Relaxed structures from a DFT study of the etch step *TiF2 + HF(g) → *TiF2-F + H (on 1 O) (HF splitting its H-F bond; once the site has reacted with 2 HF) on bare anatase TiO2(101)

They can include metastable forms and reference structures, such as a clean host or a free molecule. Learned potentials proposed many of the starting structures, and made any amorphous part.

A slab (F3H3O96Ti48), relaxed in r2SCAN+rVV10 with the first 36 atoms held:
150
Lattice="11.3252 0 0 0 10.2475 0 0 0 27.5" pbc="T T F"
O 3.773 1.525 6
O 7.548 1.525 6
O 11.323 1.525 6
O 1.885 6.649 6
O 5.661 6.649 6
O 9.436 6.649 6
O 1.886 3.627 6.66
O 5.661 3.627 6.66
O 9.436 3.627 6.66
O 3.773 8.751 6.66
O 7.548 8.751 6.66
O 11.323 8.751 6.66
Ti 3.774 3.12 6.878
Ti 7.549 3.12 6.878
Ti 11.324 3.12 6.878
Ti 1.886 8.243 6.878
Ti 5.661 8.243 6.878
Ti 9.436 8.243 6.878
Ti 3.773 0.345 7.408
Ti 7.548 0.345 7.408
Ti 11.323 0.345 7.408
O 3.773 5.083 7.402
O 7.548 5.083 7.402
O 11.323 5.083 7.402
Ti 1.885 5.469 7.408
Ti 5.66 5.469 7.408
Ti 9.435 5.469 7.408
O 1.886 10.207 7.402
O 5.661 10.207 7.402
O 9.436 10.207 7.402
O 3.773 2.171 8.378
O 7.549 2.171 8.378
O 11.324 2.171 8.378
O 1.886 7.295 8.378
O 5.661 7.295 8.378
O 9.436 7.295 8.378
O 5.66 5.042 9.449
O 1.883 5.04 9.459
O 9.437 5.04 9.452
O 0.001 10.165 9.453
O 3.775 10.161 9.462
O 7.548 10.163 9.451
Ti 3.77 1.665 10.313
Ti 7.55 1.668 10.321
Ti 11.32 1.668 10.321
Ti 1.887 6.775 10.301
Ti 5.663 6.799 10.314
Ti 9.44 6.793 10.321
O 1.886 2.067 10.378
O 5.658 2.065 10.371
O 9.435 2.069 10.373
O 0.002 7.193 10.372
O 3.775 7.197 10.37
O 7.548 7.194 10.369
O 3.774 3.562 10.936
O 7.547 3.565 10.938
O 11.321 3.564 10.949
O 9.438 8.688 10.942
Ti 1.886 3.93 11.042
Ti 5.658 3.943 10.986
Ti 9.435 3.952 10.998
O 1.888 8.69 10.951
O 5.661 8.687 10.95
Ti 0.005 9.071 10.997
Ti 3.767 9.063 11.011
Ti 7.551 9.073 10.994
O 7.545 0.612 11.844
O 11.323 0.614 11.847
O 1.902 5.748 11.842
O 5.656 5.736 11.842
O 9.434 5.735 11.842
O 3.763 0.612 11.854
O 5.654 3.531 12.949
O 1.893 3.55 12.979
O 9.427 3.535 12.969
O 3.786 8.66 12.995
O 7.553 8.658 12.96
O 11.323 8.665 12.961
Ti 3.762 0.211 13.784
Ti 7.548 0.198 13.811
Ti 11.312 0.199 13.808
Ti 1.886 5.302 13.758
Ti 5.675 5.338 13.781
Ti 9.446 5.321 13.814
O 0.001 5.718 13.832
O 1.881 0.584 13.886
O 5.652 0.577 13.868
O 9.433 0.578 13.874
O 3.779 5.708 13.889
O 7.554 5.714 13.852
O 3.776 2.081 14.442
O 7.548 2.075 14.428
O 11.311 2.076 14.435
O 1.893 7.212 14.428
O 9.442 7.201 14.438
Ti 5.656 2.467 14.472
Ti 9.433 2.481 14.506
O 5.663 7.194 14.456
Ti 0.01 7.594 14.485
Ti 3.762 7.573 14.532
Ti 7.556 7.606 14.489
Ti 1.873 2.422 14.631
O 5.706 4.231 15.32
O 7.531 9.367 15.347
O 9.463 4.241 15.358
O 1.841 4.302 15.353
O 0.001 9.357 15.354
O 3.73 9.382 15.383
O 5.684 2.005 16.442
O 0.026 7.106 16.417
O 7.575 7.136 16.428
O 9.423 1.992 16.456
O 1.873 2.093 16.463
O 3.76 7.157 16.502
Ti 1.888 3.768 17.204
O 3.781 4.315 17.218
Ti 5.696 3.886 17.288
Ti 3.709 9.108 17.296
Ti 9.466 3.82 17.411
O 0.031 4.177 17.445
O 7.564 4.21 17.387
Ti 7.501 8.977 17.394
Ti 11.285 8.97 17.36
O 5.637 9.398 17.365
O 9.397 9.361 17.37
O 1.85 9.399 17.5
Ti 0.032 6.184 17.936
Ti 7.577 6.191 17.923
Ti 5.619 1.105 17.976
Ti 9.401 1.051 17.972
Ti 3.747 6.091 17.951
O 5.688 5.695 18.067
O 9.457 5.668 18.139
O 11.261 0.505 18.211
O 3.785 0.553 18.214
O 7.51 0.568 18.214
O 1.894 5.684 18.179
O 9.428 2.665 18.826
O 5.506 2.774 18.798
O 7.515 7.788 18.796
O 11.29 7.783 18.782
Ti 1.759 0.716 18.892
O 2.169 2.686 18.866
O 3.76 7.83 18.879
H 4.517 3.911 19.648
H 3.242 8.231 19.604
H 1.907 3.058 19.717
F 4.006 4.681 19.923
F 2.339 9.674 20.048
F 0.919 1.306 20.38

A slab (F3H3O96Ti48), relaxed in r2SCAN+rVV10 with the first 36 atoms held:
150
Lattice="11.3252 0 0 0 10.2475 0 0 0 27.5" pbc="T T F"
O 3.773 1.525 6
O 7.548 1.525 6
O 11.323 1.525 6
O 1.885 6.649 6
O 5.661 6.649 6
O 9.436 6.649 6
O 1.886 3.627 6.66
O 5.661 3.627 6.66
O 9.436 3.627 6.66
O 3.773 8.751 6.66
O 7.548 8.751 6.66
O 11.323 8.751 6.66
Ti 3.774 3.12 6.878
Ti 7.549 3.12 6.878
Ti 11.324 3.12 6.878
Ti 1.886 8.243 6.878
Ti 5.661 8.243 6.878
Ti 9.436 8.243 6.878
Ti 3.773 0.345 7.408
Ti 7.548 0.345 7.408
Ti 11.323 0.345 7.408
O 3.773 5.083 7.402
O 7.548 5.083 7.402
O 11.323 5.083 7.402
Ti 1.885 5.469 7.408
Ti 5.66 5.469 7.408
Ti 9.435 5.469 7.408
O 1.886 10.207 7.402
O 5.661 10.207 7.402
O 9.436 10.207 7.402
O 3.773 2.171 8.378
O 7.549 2.171 8.378
O 11.324 2.171 8.378
O 1.886 7.295 8.378
O 5.661 7.295 8.378
O 9.436 7.295 8.378
O 0 10.171 9.448
O 7.548 10.169 9.448
O 1.883 5.034 9.464
O 5.661 5.037 9.455
O 9.436 5.033 9.464
O 3.776 10.168 9.451
Ti 3.773 1.681 10.309
Ti 7.549 1.673 10.319
Ti 11.319 1.678 10.314
Ti 1.887 6.769 10.305
Ti 5.664 6.791 10.321
Ti 9.437 6.779 10.323
O 1.884 2.075 10.375
O 5.659 2.073 10.372
O 9.435 2.073 10.375
O 0 7.187 10.37
O 3.774 7.192 10.368
O 7.55 7.188 10.371
O 1.888 8.691 10.932
O 5.663 8.688 10.934
O 9.438 8.688 10.923
O 3.774 3.564 10.955
O 7.548 3.564 10.957
O 11.32 3.563 10.965
Ti 5.661 3.952 11.003
Ti 9.433 3.951 11.026
Ti 0.003 9.063 10.978
Ti 3.768 9.063 10.984
Ti 7.553 9.07 10.985
Ti 1.884 3.933 11.053
O 3.762 0.62 11.84
O 7.549 0.613 11.842
O 11.323 0.616 11.841
O 1.895 5.745 11.846
O 5.66 5.736 11.847
O 9.436 5.731 11.855
O 7.562 8.659 12.943
O 11.312 8.662 12.935
O 1.886 3.547 12.999
O 5.662 3.534 12.974
O 9.428 3.525 13.005
O 3.785 8.675 12.957
Ti 3.768 0.241 13.76
Ti 7.545 0.205 13.798
Ti 11.314 0.221 13.771
Ti 1.887 5.29 13.775
Ti 5.674 5.319 13.817
Ti 9.441 5.296 13.835
O 0 5.702 13.843
O 1.881 0.605 13.877
O 5.653 0.595 13.86
O 9.434 0.582 13.887
O 3.777 5.703 13.873
O 7.557 5.698 13.863
O 3.775 2.088 14.45
O 1.893 7.217 14.389
O 5.662 7.203 14.416
O 9.443 7.197 14.44
Ti 0.01 7.583 14.446
O 7.547 2.071 14.464
O 11.31 2.071 14.472
Ti 5.661 2.484 14.513
Ti 3.766 7.583 14.462
Ti 7.557 7.601 14.468
Ti 9.431 2.471 14.574
Ti 1.877 2.426 14.66
O 0.029 9.347 15.309
O 3.734 9.386 15.341
O 7.517 9.354 15.321
O 5.684 4.247 15.361
O 9.464 4.24 15.396
O 1.856 4.314 15.388
O 0.057 7.108 16.407
O 7.537 7.113 16.409
O 3.77 7.157 16.431
O 5.655 2.014 16.456
O 9.409 1.998 16.522
O 1.887 2.105 16.492
Ti 1.874 3.777 17.25
Ti 11.289 9.008 17.249
Ti 3.728 9.118 17.243
O 3.769 4.291 17.338
O 5.647 9.367 17.33
O 9.411 9.383 17.255
Ti 5.678 3.845 17.409
O 7.554 4.212 17.438
Ti 7.525 8.975 17.352
Ti 9.454 3.805 17.453
O 0.028 4.208 17.501
O 1.865 9.365 17.459
Ti 3.747 6.143 17.876
Ti 0.013 6.229 17.946
Ti 7.56 6.193 17.92
Ti 5.641 1.066 17.966
O 11.312 0.528 18.079
Ti 9.415 1.025 18.071
O 5.651 5.697 18.149
O 9.446 5.687 18.133
O 3.785 0.542 18.181
O 7.519 0.537 18.183
O 1.895 5.74 18.198
Ti 1.773 0.689 18.836
O 5.629 2.685 18.821
O 3.775 7.837 18.839
O 7.566 7.802 18.772
O 11.164 7.861 18.769
O 2.123 2.674 18.904
O 9.442 2.658 18.881
H 3.221 8.262 19.528
H 1.749 2.971 19.743
H 10.091 9.087 19.708
F 9.59 9.866 19.931
F 2.338 9.628 19.997
F 0.873 1.206 20.322

A slab (F3H3O96Ti48), relaxed in r2SCAN+rVV10 with the first 36 atoms held:
150
Lattice="11.3252 0 0 0 10.2475 0 0 0 27.5" pbc="T T F"
O 3.773 1.525 6
O 7.548 1.525 6
O 11.323 1.525 6
O 1.885 6.649 6
O 5.661 6.649 6
O 9.436 6.649 6
O 1.886 3.627 6.66
O 5.661 3.627 6.66
O 9.436 3.627 6.66
O 3.773 8.751 6.66
O 7.548 8.751 6.66
O 11.323 8.751 6.66
Ti 3.774 3.12 6.878
Ti 7.549 3.12 6.878
Ti 11.324 3.12 6.878
Ti 1.886 8.243 6.878
Ti 5.661 8.243 6.878
Ti 9.436 8.243 6.878
Ti 3.773 0.345 7.408
Ti 7.548 0.345 7.408
Ti 11.323 0.345 7.408
O 3.773 5.083 7.402
O 7.548 5.083 7.402
O 11.323 5.083 7.402
Ti 1.885 5.469 7.408
Ti 5.66 5.469 7.408
Ti 9.435 5.469 7.408
O 1.886 10.207 7.402
O 5.661 10.207 7.402
O 9.436 10.207 7.402
O 3.773 2.171 8.378
O 7.549 2.171 8.378
O 11.324 2.171 8.378
O 1.886 7.295 8.378
O 5.661 7.295 8.378
O 9.436 7.295 8.378
O 1.883 5.038 9.462
O 5.66 5.04 9.451
O 9.437 5.039 9.453
O 0.001 10.166 9.451
O 3.774 10.163 9.458
O 7.548 10.165 9.451
Ti 3.772 1.669 10.311
Ti 7.549 1.67 10.321
Ti 11.321 1.672 10.321
Ti 1.885 6.773 10.304
Ti 5.662 6.795 10.319
Ti 9.438 6.793 10.321
O 1.886 2.069 10.378
O 5.658 2.068 10.372
O 9.435 2.069 10.373
O 0.001 7.192 10.371
O 3.774 7.195 10.369
O 7.549 7.193 10.37
O 3.774 3.564 10.944
O 7.547 3.565 10.941
O 1.888 8.69 10.945
O 5.661 8.687 10.945
O 9.437 8.689 10.939
O 11.321 3.564 10.952
Ti 1.887 3.932 11.044
Ti 5.659 3.949 10.993
Ti 9.435 3.952 10.998
Ti 0.006 9.072 10.991
Ti 3.768 9.061 11.002
Ti 7.551 9.073 10.99
O 0 0.614 11.845
O 3.766 0.614 11.849
O 7.546 0.612 11.844
O 1.899 5.747 11.844
O 5.659 5.736 11.844
O 9.435 5.734 11.844
O 1.888 3.549 12.987
O 5.659 3.532 12.958
O 9.427 3.532 12.969
O 3.784 8.663 12.982
O 7.552 8.657 12.956
O 11.321 8.664 12.955
Ti 3.769 0.218 13.772
Ti 7.548 0.195 13.81
Ti 11.317 0.201 13.803
Ti 1.886 5.298 13.765
Ti 5.67 5.323 13.803
Ti 9.443 5.317 13.814
O 0.002 5.712 13.836
O 1.883 0.59 13.882
O 5.654 0.577 13.872
O 9.434 0.577 13.871
O 3.776 5.708 13.879
O 7.554 5.703 13.857
O 3.776 2.083 14.438
O 7.547 2.073 14.437
O 11.314 2.075 14.44
O 1.892 7.211 14.429
O 5.662 7.198 14.439
O 9.439 7.197 14.438
Ti 5.661 2.476 14.49
Ti 9.436 2.478 14.503
Ti 0.013 7.593 14.475
Ti 3.767 7.576 14.513
Ti 7.555 7.599 14.482
Ti 1.879 2.421 14.634
O 5.687 4.236 15.34
O 0.012 9.354 15.346
O 7.543 9.354 15.342
O 9.47 4.235 15.36
O 1.864 4.303 15.369
O 3.725 9.383 15.365
O 5.662 1.998 16.441
O 0.011 7.102 16.409
O 7.533 7.108 16.426
O 9.428 1.987 16.454
O 1.876 2.089 16.472
O 3.785 7.149 16.481
Ti 1.888 3.755 17.217
O 3.792 4.299 17.301
Ti 11.292 8.965 17.347
Ti 3.715 9.124 17.275
O 9.409 9.344 17.349
O 5.648 9.371 17.34
Ti 5.693 3.831 17.363
Ti 9.459 3.806 17.406
O 7.561 4.211 17.373
Ti 7.513 8.955 17.384
O 0.033 4.169 17.463
O 1.85 9.407 17.491
Ti 3.706 6.113 17.938
Ti 0.01 6.184 17.926
Ti 7.572 6.173 17.928
Ti 9.406 1.037 17.966
Ti 5.643 1.066 17.963
O 9.449 5.661 18.137
O 3.798 0.548 18.203
O 7.529 0.529 18.202
O 11.26 0.497 18.206
O 5.693 5.646 18.231
O 1.889 5.703 18.159
O 5.645 2.697 18.802
O 9.415 2.652 18.822
O 7.537 7.777 18.795
O 11.293 7.777 18.776
O 3.762 7.867 18.839
Ti 1.759 0.707 18.89
O 2.158 2.676 18.883
H 3.26 8.255 19.582
H 1.889 3.029 19.741
H 4.945 5.273 19.802
F 2.353 9.674 20.046
F 4.032 5.341 20.063
F 0.901 1.277 20.377

A slab (F3H3O96Ti48), relaxed in r2SCAN+rVV10 with the first 36 atoms held:
150
Lattice="11.3252 0 0 0 10.2475 0 0 0 27.5" pbc="T T F"
O 3.773 1.525 6
O 7.548 1.525 6
O 11.323 1.525 6
O 1.885 6.649 6
O 5.661 6.649 6
O 9.436 6.649 6
O 1.886 3.627 6.66
O 5.661 3.627 6.66
O 9.436 3.627 6.66
O 3.773 8.751 6.66
O 7.548 8.751 6.66
O 11.323 8.751 6.66
Ti 3.774 3.12 6.878
Ti 7.549 3.12 6.878
Ti 11.324 3.12 6.878
Ti 1.886 8.243 6.878
Ti 5.661 8.243 6.878
Ti 9.436 8.243 6.878
Ti 3.773 0.345 7.408
Ti 7.548 0.345 7.408
Ti 11.323 0.345 7.408
O 3.773 5.083 7.402
O 7.548 5.083 7.402
O 11.323 5.083 7.402
Ti 1.885 5.469 7.408
Ti 5.66 5.469 7.408
Ti 9.435 5.469 7.408
O 1.886 10.207 7.402
O 5.661 10.207 7.402
O 9.436 10.207 7.402
O 3.773 2.171 8.378
O 7.549 2.171 8.378
O 11.324 2.171 8.378
O 1.886 7.295 8.378
O 5.661 7.295 8.378
O 9.436 7.295 8.378
O 5.659 5.04 9.45
O 1.883 5.036 9.464
O 9.437 5.038 9.453
O 0 10.167 9.452
O 3.775 10.165 9.457
O 7.549 10.165 9.45
Ti 3.772 1.673 10.313
Ti 7.548 1.669 10.32
Ti 11.32 1.671 10.32
Ti 1.887 6.768 10.302
Ti 5.663 6.795 10.319
Ti 9.439 6.792 10.321
O 1.885 2.069 10.377
O 5.659 2.068 10.372
O 9.435 2.069 10.374
O 0.003 7.19 10.372
O 3.773 7.194 10.371
O 7.55 7.192 10.369
O 3.773 3.563 10.944
O 7.547 3.565 10.944
O 1.888 8.69 10.942
O 5.661 8.688 10.944
O 9.439 8.688 10.937
O 11.321 3.563 10.952
Ti 5.659 3.95 10.992
Ti 9.434 3.953 10.998
Ti 0.008 9.069 10.989
Ti 3.767 9.065 10.996
Ti 7.551 9.072 10.989
Ti 1.884 3.927 11.051
O 0.002 0.613 11.848
O 7.545 0.61 11.843
O 1.898 5.742 11.848
O 5.663 5.734 11.841
O 9.438 5.734 11.844
O 3.76 0.618 11.85
O 1.887 3.537 12.996
O 5.648 3.531 12.957
O 9.433 3.533 12.969
O 3.781 8.67 12.972
O 7.557 8.656 12.954
O 11.323 8.661 12.953
Ti 3.767 0.226 13.781
Ti 7.543 0.193 13.807
Ti 11.313 0.201 13.798
Ti 1.891 5.284 13.762
Ti 5.676 5.32 13.805
Ti 9.443 5.315 13.816
O 0.007 5.703 13.84
O 1.878 0.586 13.897
O 5.653 0.579 13.869
O 9.434 0.574 13.873
O 3.777 5.704 13.873
O 7.557 5.7 13.856
O 7.547 2.076 14.414
O 1.893 7.207 14.423
O 5.666 7.199 14.421
O 9.441 7.194 14.431
O 3.772 2.077 14.464
O 11.312 2.069 14.454
Ti 5.662 2.48 14.491
Ti 9.431 2.477 14.501
Ti 0.016 7.582 14.465
Ti 3.768 7.579 14.48
Ti 7.556 7.599 14.482
Ti 1.872 2.41 14.672
O 5.696 4.237 15.338
O 0.004 9.341 15.345
O 7.536 9.353 15.342
O 9.469 4.235 15.362
O 1.869 4.289 15.376
O 3.733 9.38 15.363
O 5.701 2.002 16.434
O 9.391 1.988 16.443
O 0.004 7.089 16.408
O 7.543 7.102 16.427
O 3.803 7.151 16.435
O 1.856 2.079 16.518
Ti 1.901 3.785 17.233
O 3.802 4.276 17.283
Ti 11.293 8.965 17.322
Ti 3.701 9.135 17.284
Ti 5.688 3.824 17.385
Ti 9.45 3.806 17.411
O 7.562 4.208 17.398
Ti 7.51 8.935 17.389
O 5.644 9.342 17.367
O 9.408 9.316 17.361
O 0.035 4.168 17.47
O 1.844 9.397 17.465
Ti 9.39 1.031 17.947
Ti 5.65 1.056 17.944
Ti 3.779 6.123 17.858
Ti 0.031 6.154 17.909
Ti 7.564 6.166 17.932
O 11.249 0.501 18.115
O 3.795 0.583 18.104
O 1.917 5.685 18.127
O 9.457 5.661 18.13
O 7.531 0.514 18.194
O 5.665 5.671 18.155
Ti 1.73 0.809 18.796
O 9.422 2.637 18.813
O 5.64 2.673 18.801
O 0.023 7.761 18.792
O 3.737 7.81 18.838
O 7.535 7.762 18.801
O 2.217 2.744 18.908
H 3.163 7.991 19.609
H 1.869 3.062 19.751
F 2.36 9.872 19.98
H 1.053 7.627 20.076
F 0.773 1.386 20.229
F 1.732 7.312 20.666
